Relaxed structures from a DFT study of an O vacancy holding one H in amorphous InGaZnO4 of low density (4.75 g/cm³)

They can include metastable forms and reference structures, such as a clean host or a free molecule. Learned potentials proposed many of the starting structures, and made any amorphous part.

A periodic cell (Ga24HIn24O95Zn24, charge +1), relaxed in r2SCAN:
168
Lattice="13.7357 0 0 0 13.7357 0 0 0 13.7357" pbc="T T T"
Ga 9.759 1.909 0.025
O 13.087 3.188 0.051
Ga 9.284 5.097 0.143
O 7.923 1.327 0.16
Ga 13.176 11.592 0.176
O 8.96 12.502 0.231
O 9.492 9.645 0.323
Ga 6.221 5.961 0.449
O 6.641 7.733 0.352
Zn 2.981 9.214 0.588
O 10.178 3.562 0.77
Zn 8.485 8.105 0.868
O 11.97 12.788 0.895
In 1.391 3.339 1.002
O 6.197 11.31 0.978
O 1.086 11.587 0.959
In 4.252 1.834 1.127
O 1.956 5.444 1.166
Ga 12.007 3.845 1.446
O 9.134 6.396 1.427
Zn 5.972 9.268 1.353
O 1.089 8.88 1.455
In 8.422 11.027 1.538
O 4.041 13.463 1.462
O 0.632 0.897 1.555
Zn 2.064 13.22 1.559
O 11.753 5.661 1.698
In 0.146 6.323 1.71
O 9.91 1.045 1.922
O 4.212 9.053 2.026
Zn 7.905 0.879 2.118
O 6.223 5.413 2.25
Ga 10.82 13.264 2.304
O 2.764 2.674 2.411
O 0.07 4.159 2.406
O 7.705 9.318 2.473
Zn 5.472 12.247 2.637
O 5.338 2.624 2.839
O 8.132 2.743 2.777
Ga 10.341 6.105 2.797
In 0.878 10.469 2.831
O 9.793 11.845 2.894
O 11.663 2.823 2.979
Ga 6.724 3.819 3.026
O 6.658 13.648 3.105
Zn 3.683 3.94 3.339
Zn 0.129 0.174 3.369
Ga 9.863 2.765 3.39
O 12.67 10.179 3.501
O 1.506 12.522 3.465
O 13.619 7.029 3.559
O 12.035 13.179 3.704
O 10.464 7.631 3.788
Ga 3.954 9.475 3.798
O 9.748 4.703 3.903
Zn 12.294 8.366 3.853
In 5.826 6.552 3.995
Zn 8.661 8.632 3.997
O 4.537 11.244 3.955
Zn 5.586 1.061 4.178
In 13.317 3.292 4.175
O 4.141 5.334 4.37
O 2.2 9.869 4.378
In 11.097 11.159 4.377
O 7.766 6.985 4.533
O 6.814 4.509 4.814
O 4.614 8.062 4.752
O 3.864 0.42 4.945
O 10.01 1.653 4.876
O 13.607 1.394 4.967
In 2.981 12.259 4.958
Zn 11.64 0.611 5.172
Ga 8.538 5.362 5.178
Ga 13.731 6.548 5.331
O 9.727 9.718 5.327
Zn 3.387 6.642 5.53
O 13.551 4.712 5.587
O 1.6 7.258 5.849
O 12.484 7.809 5.855
O 5.719 1.911 5.971
In 10.494 7.894 6.184
O 11.13 11.938 6.247
Zn 1.791 9.568 6.272
Ga 6.619 3.435 6.378
Ga 3.867 1.425 6.475
O 8.47 3.719 6.606
O 9.443 6.192 6.571
Zn 0.394 0.883 6.81
In 9.784 2.135 6.849
O 2.491 11.384 6.75
O 11.482 0.811 7.131
Zn 10.03 10.65 7.208
O 2.366 0.533 7.334
Zn 13.208 4.078 7.404
O 3.623 6.239 7.442
O 3.502 2.838 7.547
O 11.235 3.606 7.597
O 13.615 12.884 7.622
Ga 11.797 12.804 7.782
In 1.739 6.915 7.947
O 6.124 4.178 7.959
O 10.075 8.918 8.006
O 1.356 8.974 7.987
O 13.684 5.787 8.135
O 0.071 2.344 8.18
In 9.726 4.961 8.183
In 1.755 12.398 8.411
In 4.114 4.607 8.529
O 10.475 11.836 8.741
O 9.578 1.704 8.897
In 11.785 1.999 9.047
In 2.101 2.107 8.987
O 10.899 6.218 9.424
O 2.232 4.22 9.486
Ga 12.741 6.205 9.63
Ga 6.773 3.856 9.681
O 8.505 4.457 9.778
In 10.79 8.325 9.772
O 11.885 13.725 9.887
O 1.629 0.204 9.992
O 12.86 8.062 9.969
In 0.977 9.05 10.005
O 1.884 7.133 10.056
O 1.528 11.07 10.109
O 6.836 2.062 10.325
Ga 8.659 1.638 10.447
O 5.209 4.502 10.413
Ga 10.412 12.628 10.367
O 11.587 3.244 10.636
Zn 13.587 0.014 10.732
Ga 1.549 5.445 10.685
O 3.556 1.996 10.799
O 8.914 13.581 10.997
Zn 9.993 4.216 11.114
O 13.474 5.272 11.054
Zn 5.296 1.228 11.284
Zn 13.038 3.49 11.822
O 10.672 8.366 11.793
O 10.734 11.476 11.795
Ga 2.263 1.218 11.932
O 0.409 1.667 11.856
O 9.008 2.658 11.995
In 4.103 3.822 12.067
H 0.799 9.548 12.059
In 1.838 11.65 12.081
O 5.771 13.24 12.06
O 2.356 4.941 12.215
O 10.3 5.546 12.447
O 13.668 12.67 12.441
O 2.842 13.368 12.648
Zn 11.642 6.82 12.655
In 7.666 13.326 12.696
Ga 10.796 9.873 12.807
O 11.135 0.987 12.957
Zn 7.219 2.957 12.97
O 5.378 2.4 13.061
O 2.324 7.862 13.092
O 3.392 10.664 13.07
Zn 10.655 12.867 13.13
O 2.72 2.401 13.396
Ga 0.469 8.638 13.443
O 7.502 4.786 13.475
O 4.597 5.476 13.479
Ga 2.867 6.192 13.503
O 12.529 9.939 13.542
In 4.591 12.267 13.49
In 13.116 0.937 13.632
O 13.236 7.104 13.562

A periodic cell (Ga24HIn24O95Zn24, charge +1), relaxed in HSE06:
168
Lattice="13.7357 0 0 0 13.7357 0 0 0 13.7357" pbc="T T T"
Ga 9.755 1.875 0.034
O 13.074 3.166 0.066
Ga 9.277 5.081 0.142
O 7.918 1.299 0.154
Ga 13.214 11.585 0.166
O 8.956 12.463 0.186
O 6.635 7.723 0.337
O 9.505 9.626 0.284
Ga 6.214 5.955 0.457
Zn 2.969 9.233 0.594
O 10.168 3.54 0.744
Zn 8.48 8.094 0.835
O 11.986 12.774 0.867
In 1.371 3.276 1.046
O 6.2 11.319 0.964
O 1.069 11.626 1.031
In 4.258 1.841 1.126
O 1.896 5.389 1.135
Zn 5.975 9.272 1.332
Ga 11.973 3.804 1.448
O 9.146 6.392 1.412
O 4.04 13.479 1.435
O 1.099 8.951 1.453
In 8.45 11.001 1.5
O 0.616 0.91 1.56
Zn 2.066 13.235 1.604
O 11.736 5.614 1.722
In 0.105 6.25 1.709
O 9.911 0.999 1.886
O 4.221 9.079 2.023
Zn 7.925 0.879 2.13
O 6.24 5.427 2.266
Ga 10.832 13.236 2.273
O 2.786 2.659 2.419
O 0.046 4.104 2.425
O 7.72 9.318 2.444
Zn 5.502 12.242 2.632
O 5.356 2.632 2.833
O 8.145 2.756 2.777
Ga 10.328 6.111 2.797
In 0.875 10.491 2.86
O 9.817 11.808 2.856
O 11.61 2.829 3.003
Ga 6.734 3.829 3.037
O 6.667 13.655 3.117
Zn 3.71 3.922 3.349
Zn 0.12 0.171 3.392
Ga 9.833 2.819 3.465
O 13.609 7.01 3.533
O 1.518 12.544 3.511
O 12.685 10.179 3.556
O 12.017 13.179 3.691
O 10.452 7.639 3.774
Zn 12.293 8.355 3.849
Ga 3.959 9.484 3.793
O 9.726 4.736 3.931
In 5.822 6.553 4.004
Zn 8.649 8.638 3.993
O 4.546 11.252 3.957
Zn 5.609 1.067 4.2
In 13.264 3.281 4.191
O 4.159 5.329 4.371
O 2.211 9.88 4.385
In 11.092 11.159 4.371
O 7.742 7.002 4.561
O 4.611 8.061 4.736
O 6.827 4.508 4.825
O 9.976 1.674 4.914
O 3.893 0.424 4.973
O 13.566 1.398 4.97
In 3.015 12.277 4.963
Zn 11.589 0.593 5.168
Ga 8.523 5.394 5.209
Ga 13.719 6.527 5.306
O 9.73 9.72 5.326
Zn 3.397 6.631 5.536
O 13.491 4.701 5.583
O 1.591 7.182 5.838
O 12.465 7.774 5.836
O 5.736 1.921 5.991
In 10.494 7.911 6.191
O 11.082 11.985 6.216
Zn 1.824 9.626 6.287
Ga 6.63 3.445 6.394
Ga 3.882 1.43 6.496
O 8.475 3.736 6.625
O 9.437 6.221 6.593
Zn 0.369 0.899 6.817
O 2.527 11.429 6.759
In 9.783 2.155 6.882
O 11.482 0.83 7.138
Zn 9.991 10.68 7.194
O 2.351 0.563 7.32
Zn 13.193 4.085 7.415
O 3.63 6.237 7.457
O 3.536 2.825 7.585
O 11.217 3.616 7.63
O 13.602 12.87 7.593
Ga 11.787 12.815 7.757
In 1.743 6.91 7.926
O 6.127 4.192 7.966
O 10.098 8.945 8
O 1.379 8.962 7.964
O 0.061 2.351 8.194
In 9.732 4.99 8.197
O 13.705 5.78 8.151
In 1.745 12.431 8.392
In 4.122 4.611 8.538
O 10.471 11.861 8.719
O 9.577 1.693 8.906
In 2.098 2.113 8.985
In 11.78 2.001 9.061
O 10.923 6.242 9.406
O 2.24 4.218 9.472
Ga 12.763 6.222 9.632
Ga 6.78 3.863 9.68
In 10.816 8.335 9.748
O 8.513 4.459 9.774
O 12.877 8.083 9.935
O 11.888 13.734 9.89
O 1.614 0.211 9.953
O 1.881 7.136 10.032
In 0.995 9.052 9.978
O 1.551 11.065 10.066
O 6.828 2.064 10.308
Ga 10.413 12.636 10.349
Ga 8.641 1.623 10.442
O 5.218 4.504 10.416
O 11.596 3.24 10.645
Zn 13.593 0.011 10.741
Ga 1.563 5.448 10.663
O 3.543 2.007 10.812
O 8.904 13.568 10.984
Zn 9.989 4.189 11.131
O 13.493 5.28 11.051
Zn 5.285 1.22 11.274
Zn 13.041 3.499 11.835
O 10.694 8.38 11.759
O 10.747 11.477 11.765
O 0.417 1.649 11.879
Ga 2.27 1.238 11.96
O 8.994 2.632 11.99
H 0.819 9.523 12.048
In 1.876 11.661 12.012
In 4.12 3.829 12.068
O 5.778 13.235 12.062
O 2.395 4.953 12.178
O 13.719 12.645 12.431
O 10.29 5.542 12.451
O 2.876 13.366 12.582
Zn 11.617 6.836 12.661
In 7.668 13.313 12.681
Ga 10.814 9.88 12.779
O 11.14 0.975 12.955
Zn 7.22 2.94 12.985
O 5.368 2.401 13.062
O 2.309 7.837 13.14
O 3.377 10.686 13.063
Zn 10.661 12.853 13.118
O 2.713 2.401 13.421
O 7.493 4.772 13.495
O 4.584 5.458 13.517
Ga 2.848 6.163 13.515
Ga 0.471 8.622 13.467
O 12.54 9.949 13.519
In 4.588 12.273 13.482
In 13.112 0.926 13.632
O 13.199 7.117 13.61

A periodic cell (Ga24HIn24O95Zn24, net moment 1 μB), relaxed in r2SCAN:
168
Lattice="13.7357 0 0 0 13.7357 0 0 0 13.7357" pbc="T T T"
Ga 9.745 1.936 0.048
O 4.724 5.024 0.037
O 13.098 3.215 0.1
Ga 9.426 5.153 0.112
O 7.932 1.318 0.22
Ga 13.1 11.656 0.168
O 6.653 7.508 0.293
O 9.255 9.703 0.282
O 9.108 12.562 0.38
Ga 6.354 5.72 0.501
Zn 2.727 9.408 0.562
O 10.215 3.58 0.802
Zn 5.217 8.503 0.831
O 6.394 11.916 0.785
O 11.97 12.9 0.89
In 1.403 3.423 0.972
Zn 8.349 8.156 1.007
O 1.001 11.57 0.979
In 4.253 1.899 1.106
O 1.931 5.52 1.099
O 9.162 6.443 1.391
O 1.009 8.873 1.367
Ga 12.025 3.878 1.491
Zn 2.043 13.232 1.494
O 4.012 13.527 1.46
O 0.642 0.916 1.593
In 0.129 6.402 1.646
In 8.318 11.052 1.594
O 11.768 5.682 1.749
O 4.197 9.639 1.903
O 9.93 1.096 1.978
Zn 7.909 0.897 2.175
O 6.382 5.426 2.343
Ga 10.746 13.237 2.285
O 2.786 2.77 2.366
O 0.112 4.217 2.423
O 7.693 9.326 2.539
Zn 5.482 12.367 2.555
Ga 10.323 6.133 2.79
O 5.331 2.678 2.875
O 8.141 2.737 2.858
In 0.885 10.476 2.857
O 11.706 2.846 3.024
O 9.772 11.823 2.956
Ga 6.753 3.814 3.125
O 6.677 13.706 3.212
Zn 3.73 4.005 3.323
Zn 0.105 0.144 3.36
Ga 9.894 2.746 3.396
O 1.513 12.534 3.441
O 13.666 7.115 3.506
O 12.67 10.184 3.474
Ga 4.08 9.666 3.728
O 12.003 13.182 3.697
O 10.457 7.636 3.816
O 9.732 4.72 3.887
Zn 12.275 8.38 3.862
In 5.865 6.621 4.012
Zn 8.678 8.72 4.029
O 4.638 11.424 4.005
Zn 5.558 1.109 4.213
In 13.403 3.28 4.163
O 4.162 5.426 4.346
O 2.291 9.923 4.33
In 11.12 11.177 4.41
O 7.781 7.048 4.581
O 4.601 8.149 4.616
O 3.772 0.6 4.913
O 10.02 1.636 4.886
O 6.832 4.537 4.897
In 3.012 12.395 4.912
O 13.642 1.384 4.978
Zn 11.683 0.666 5.145
Ga 8.538 5.41 5.144
Ga 13.731 6.536 5.244
O 9.76 9.717 5.385
Zn 3.387 6.714 5.536
O 13.535 4.717 5.574
O 1.565 7.22 5.842
O 12.485 7.765 5.838
O 5.708 1.927 6.03
In 10.497 7.842 6.188
Zn 2.025 9.661 6.232
O 11.409 11.719 6.337
Ga 6.623 3.44 6.438
Ga 3.845 1.539 6.484
O 9.434 6.138 6.571
O 8.46 3.603 6.688
O 2.556 11.522 6.705
Zn 0.395 0.913 6.844
In 9.742 2.005 6.878
O 11.473 0.739 7.108
Zn 10.13 10.575 7.263
O 2.409 0.614 7.404
Zn 13.132 4.096 7.382
O 3.43 2.981 7.487
O 3.563 6.319 7.458
O 11.207 3.51 7.556
O 13.664 12.954 7.733
Ga 11.838 12.773 7.818
In 1.596 6.929 7.938
O 6.108 4.23 7.984
O 10.164 8.831 8.03
O 1.81 9.012 7.95
In 9.671 4.841 8.147
O 0.058 2.377 8.18
O 13.605 5.762 8.225
In 1.84 12.487 8.42
In 4.111 4.699 8.538
O 10.379 11.899 8.696
O 9.566 1.612 8.95
In 11.768 1.979 9.045
In 2.094 2.187 8.992
O 10.839 6.027 9.393
O 2.306 4.234 9.57
Ga 6.758 3.843 9.699
O 8.478 4.43 9.793
Ga 12.673 5.937 9.791
In 10.779 8.144 9.8
In 2.695 9.153 9.822
O 11.836 13.707 9.886
O 1.935 7.158 10.022
O 1.946 11.147 10.039
O 1.587 0.297 10.062
O 6.82 2.045 10.299
Ga 10.297 12.647 10.341
O 5.223 4.527 10.438
Ga 8.622 1.566 10.507
O 11.607 3.301 10.58
O 12.619 7.607 10.581
Ga 1.649 5.507 10.741
Zn 13.521 0.044 10.756
O 3.573 1.962 10.784
Zn 9.974 4.221 11.101
O 13.645 5.065 11.107
O 8.848 13.544 11.134
Zn 5.317 1.159 11.237
O 10.344 8.447 11.767
O 10.685 11.524 11.774
Ga 2.221 1.218 11.894
O 0.344 1.63 11.933
Zn 13.013 3.402 11.852
O 9.013 2.641 12.002
In 4.124 3.744 12.045
In 1.793 11.688 12.015
O 5.768 13.193 11.981
O 2.641 5.188 12.198
Zn 11.714 6.969 12.318
H 0.906 9.559 12.342
O 10.461 5.526 12.419
O 13.624 12.583 12.372
Ga 10.529 9.939 12.761
O 2.722 13.411 12.752
O 11.146 1.074 12.952
O 5.398 2.286 13.038
Zn 7.224 2.893 12.967
O 3.346 10.724 12.999
In 7.555 13.193 12.966
Zn 10.641 12.963 13.051
O 2.694 2.474 13.332
In 4.534 12.339 13.446
O 7.658 4.688 13.47
Ga 0.026 8.883 13.496
O 13.168 7.191 13.55
O 3.637 7.844 13.593
O 12.267 10.046 13.617
In 13.079 0.995 13.727
Ga 3.203 6.128 13.678

A periodic cell (Ga24HIn24O95Zn24, net moment 1 μB), relaxed in HSE06:
168
Lattice="13.7357 0 0 0 13.7357 0 0 0 13.7357" pbc="T T T"
In 13.069 1.038 0.044
O 4.705 5.057 0.026
Ga 9.74 1.935 0.064
O 13.109 3.234 0.11
Ga 9.41 5.154 0.11
Ga 13.142 11.658 0.139
O 7.934 1.308 0.228
O 9.25 9.709 0.24
O 6.639 7.502 0.293
O 9.113 12.561 0.365
Ga 6.34 5.72 0.507
Zn 2.7 9.423 0.561
Zn 5.174 8.503 0.749
O 10.219 3.588 0.785
O 6.403 11.923 0.782
O 12.002 12.9 0.862
In 1.416 3.468 0.967
Zn 8.339 8.164 0.982
O 0.995 11.57 1.031
In 4.237 1.904 1.1
O 1.897 5.554 1.058
O 9.168 6.453 1.38
O 0.986 8.884 1.385
O 4.006 13.543 1.445
Ga 12.018 3.889 1.488
Zn 2.04 13.218 1.536
O 0.633 0.898 1.619
In 8.346 11.048 1.568
In 0.11 6.415 1.651
O 11.768 5.682 1.762
O 4.176 9.593 1.898
O 9.943 1.081 1.976
Zn 7.929 0.896 2.191
O 2.801 2.806 2.341
Ga 10.771 13.227 2.263
O 0.119 4.212 2.425
O 6.362 5.42 2.352
O 7.727 9.345 2.522
Zn 5.507 12.37 2.554
O 8.157 2.748 2.846
Ga 10.318 6.146 2.783
O 5.344 2.673 2.878
In 0.869 10.473 2.882
O 9.801 11.809 2.927
O 11.692 2.867 3.019
Ga 6.763 3.812 3.132
O 6.691 13.706 3.23
Zn 3.768 3.992 3.339
Zn 0.11 0.128 3.389
Ga 9.892 2.771 3.422
O 13.643 7.093 3.513
O 12.678 10.177 3.537
O 1.524 12.527 3.478
Ga 4.065 9.651 3.714
O 11.998 13.179 3.693
O 10.444 7.634 3.823
O 9.719 4.742 3.885
Zn 12.27 8.368 3.894
In 5.851 6.621 4.01
Zn 8.67 8.728 4.032
O 4.63 11.41 3.982
In 13.393 3.269 4.146
Zn 5.577 1.111 4.235
O 2.285 9.913 4.334
O 4.193 5.405 4.38
In 11.111 11.178 4.41
O 7.75 7.061 4.581
O 4.596 8.141 4.606
O 3.79 0.599 4.936
O 10.019 1.665 4.907
O 6.867 4.515 4.907
In 3.045 12.403 4.908
O 13.627 1.392 4.978
Zn 11.666 0.668 5.137
Ga 8.53 5.446 5.13
Ga 13.705 6.495 5.244
O 9.761 9.711 5.392
O 13.472 4.684 5.564
Zn 3.398 6.694 5.56
O 1.555 7.102 5.843
O 12.461 7.719 5.85
O 5.718 1.926 6.054
In 10.486 7.843 6.202
Zn 2.048 9.725 6.247
O 11.371 11.74 6.323
Ga 3.859 1.539 6.503
Ga 6.638 3.436 6.457
O 9.414 6.142 6.572
O 8.459 3.571 6.743
O 2.592 11.563 6.707
Zn 0.374 0.921 6.857
In 9.751 2 6.903
O 11.482 0.742 7.11
Zn 10.105 10.585 7.265
O 2.408 0.632 7.411
Zn 13.114 4.089 7.386
O 3.44 2.979 7.5
O 3.58 6.329 7.489
O 11.19 3.503 7.591
O 13.666 12.934 7.715
Ga 11.839 12.773 7.804
In 1.599 6.913 7.926
O 1.823 8.987 7.92
O 6.103 4.232 7.99
O 10.17 8.836 8.033
In 9.658 4.844 8.144
O 0.049 2.375 8.195
O 13.615 5.749 8.229
In 1.846 12.519 8.412
In 4.115 4.698 8.543
O 10.389 11.908 8.694
O 9.571 1.58 8.96
In 2.09 2.196 8.989
In 11.761 1.974 9.062
O 10.844 6.033 9.361
O 2.31 4.231 9.557
Ga 6.758 3.846 9.699
O 8.478 4.428 9.79
Ga 12.673 5.941 9.781
In 10.772 8.131 9.791
In 2.721 9.134 9.777
O 11.845 13.714 9.89
O 1.928 7.156 10.001
O 2.036 11.154 9.986
O 1.573 0.321 10.051
O 6.819 2.047 10.292
Ga 10.302 12.659 10.332
O 5.221 4.519 10.44
Ga 8.612 1.558 10.506
O 11.6 3.278 10.598
O 12.6 7.597 10.577
Ga 1.647 5.504 10.717
Zn 13.522 0.02 10.787
O 3.562 1.974 10.796
Zn 9.966 4.205 11.11
O 13.647 5.053 11.084
O 8.85 13.541 11.133
Zn 5.309 1.164 11.232
O 10.343 8.473 11.739
O 10.697 11.544 11.765
Ga 2.215 1.222 11.9
Zn 13.02 3.394 11.85
O 0.334 1.593 11.979
O 8.999 2.627 12.005
In 4.121 3.75 12.045
In 1.865 11.685 11.951
O 5.785 13.206 11.992
O 2.639 5.184 12.174
Zn 11.692 6.978 12.317
O 13.69 12.481 12.312
O 10.424 5.542 12.41
H 0.936 9.528 12.365
Ga 10.538 9.956 12.738
O 2.763 13.409 12.697
O 11.155 1.088 12.983
Zn 7.221 2.884 12.984
O 3.363 10.749 13.014
In 7.565 13.194 12.964
O 5.382 2.304 13.05
Zn 10.653 12.973 13.051
O 2.679 2.483 13.336
In 4.547 12.361 13.445
O 7.644 4.681 13.495
O 3.59 7.864 13.534
Ga 0.012 8.885 13.511
Ga 3.18 6.146 13.64
O 13.131 7.206 13.574
O 12.27 10.063 13.606

A periodic cell (Ga24HIn24O95Zn24, charge -1), relaxed in r2SCAN:
168
Lattice="13.7357 0 0 0 13.7357 0 0 0 13.7357" pbc="T T T"
O 13.051 3.299 0.079
O 4.641 5.025 0.067
Ga 13.286 11.746 0.108
Ga 9.715 1.846 0.159
Ga 9.301 5.052 0.216
O 7.901 1.261 0.291
O 6.598 7.492 0.341
O 9.352 9.595 0.281
O 9.179 12.479 0.316
Zn 2.721 9.582 0.365
Ga 6.267 5.703 0.539
Zn 5.132 8.521 0.78
O 6.444 11.915 0.828
O 10.159 3.522 0.868
In 1.356 3.292 1.001
Zn 8.322 8.107 1.031
O 1.148 11.578 0.961
O 11.991 12.749 0.98
In 4.255 1.914 1.108
O 1.868 5.439 1.079
O 1.067 8.906 1.295
O 3.984 13.547 1.449
O 0.603 0.976 1.502
Ga 11.989 3.823 1.518
O 9.134 6.397 1.454
Zn 2.02 13.28 1.516
In 8.381 11.006 1.563
In 0.103 6.293 1.712
O 11.732 5.634 1.789
O 4.158 9.744 1.819
O 9.898 1.036 2.051
Zn 7.889 0.855 2.248
Ga 10.774 13.19 2.281
O 2.784 2.748 2.406
O 6.389 5.413 2.377
O 0.089 4.154 2.459
O 7.745 9.296 2.541
Zn 5.509 12.329 2.57
In 0.885 10.495 2.794
O 5.338 2.679 2.885
O 8.136 2.702 2.938
Ga 10.302 6.09 2.855
O 9.766 11.796 2.969
O 11.676 2.826 3.067
Ga 6.76 3.804 3.173
Zn 0.054 0.214 3.303
Zn 3.725 4.001 3.333
O 6.65 13.683 3.28
O 1.466 12.591 3.428
Ga 9.883 2.705 3.483
O 12.701 10.162 3.504
O 13.687 7.08 3.551
Ga 4.021 9.676 3.652
O 12.001 13.188 3.722
O 10.481 7.611 3.847
Zn 12.297 8.359 3.874
O 9.732 4.694 3.971
In 5.91 6.617 4.038
Zn 8.71 8.685 4.041
O 4.594 11.421 3.99
Zn 5.538 1.119 4.237
In 13.353 3.291 4.231
O 4.185 5.421 4.348
O 2.24 9.899 4.273
In 11.153 11.183 4.401
O 4.603 8.155 4.513
O 7.818 7.021 4.665
O 3.767 0.617 4.928
O 6.835 4.531 4.942
In 2.976 12.423 4.879
O 13.62 1.388 4.988
O 10.04 1.645 4.998
Zn 11.66 0.577 5.233
Ga 8.565 5.362 5.272
Ga 0.032 6.575 5.329
O 9.794 9.726 5.376
Zn 3.41 6.744 5.479
O 13.557 4.751 5.615
O 1.625 7.323 5.844
O 12.503 7.811 5.868
O 5.704 1.94 6.064
In 10.513 7.879 6.229
Zn 1.834 9.662 6.188
O 11.273 11.908 6.295
Ga 3.834 1.546 6.512
Ga 6.65 3.432 6.483
O 2.494 11.473 6.618
O 8.496 3.674 6.725
O 9.499 6.159 6.655
Zn 0.401 0.906 6.85
In 9.84 2.107 6.981
O 11.544 0.803 7.199
Zn 10.067 10.662 7.212
O 2.398 0.624 7.376
Zn 13.196 4.136 7.449
O 3.66 6.337 7.428
O 3.432 2.989 7.536
O 11.264 3.592 7.702
O 13.696 12.909 7.669
O 1.444 9.113 7.95
Ga 11.864 12.798 7.864
O 6.133 4.231 8.024
In 1.78 7.039 7.954
O 10.029 8.919 8.024
O 13.731 5.859 8.143
O 0.08 2.408 8.188
In 9.761 4.935 8.287
In 1.909 12.444 8.376
In 4.128 4.7 8.564
O 10.411 11.856 8.717
O 9.643 1.643 9.031
In 2.073 2.209 9.022
In 11.885 1.938 9.181
O 2.255 4.353 9.541
O 10.927 6.248 9.46
Ga 12.774 6.285 9.629
Ga 6.779 3.85 9.743
In 10.732 8.345 9.797
O 8.507 4.466 9.859
O 12.802 8.153 9.864
In 0.828 9.227 9.928
O 11.923 13.607 9.874
O 1.547 0.337 10.02
O 1.835 7.324 10.057
O 0.909 11.281 10.161
O 6.825 2.037 10.29
Ga 10.338 12.627 10.359
Ga 8.61 1.518 10.525
O 5.226 4.531 10.469
Zn 13.691 13.045 10.605
O 11.644 3.302 10.668
Ga 1.613 5.625 10.722
O 3.564 2.012 10.753
In 3.021 11.741 10.955
O 13.532 5.425 11.094
O 8.855 13.495 11.104
Zn 5.283 1.146 11.245
Zn 9.975 4.081 11.195
O 10.703 11.443 11.747
Ga 2.187 1.177 11.819
Zn 13.142 3.615 11.803
O 10.699 8.382 11.82
O 0.477 1.943 11.864
O 5.812 13.203 12.009
O 8.966 2.572 12.05
In 4.067 3.739 12.058
H 0.9 9.105 12.15
O 2.592 5.218 12.166
O 10.258 5.481 12.477
O 13.373 12.951 12.492
O 2.861 13.329 12.453
Zn 11.551 6.782 12.667
Ga 10.671 9.919 12.82
O 3.59 10.693 12.759
O 11.089 1.033 13.032
O 5.38 2.289 13.023
Zn 7.204 2.821 12.986
In 7.604 13.15 12.969
Zn 10.814 12.87 13.08
O 2.723 2.426 13.363
In 13.119 1.076 13.486
O 7.556 4.625 13.546
Ga 0.059 8.816 13.482
O 12.439 10.11 13.539
In 4.538 12.363 13.489
O 13.084 7.16 13.646
O 3.546 7.846 13.615
Ga 3.118 6.129 13.687
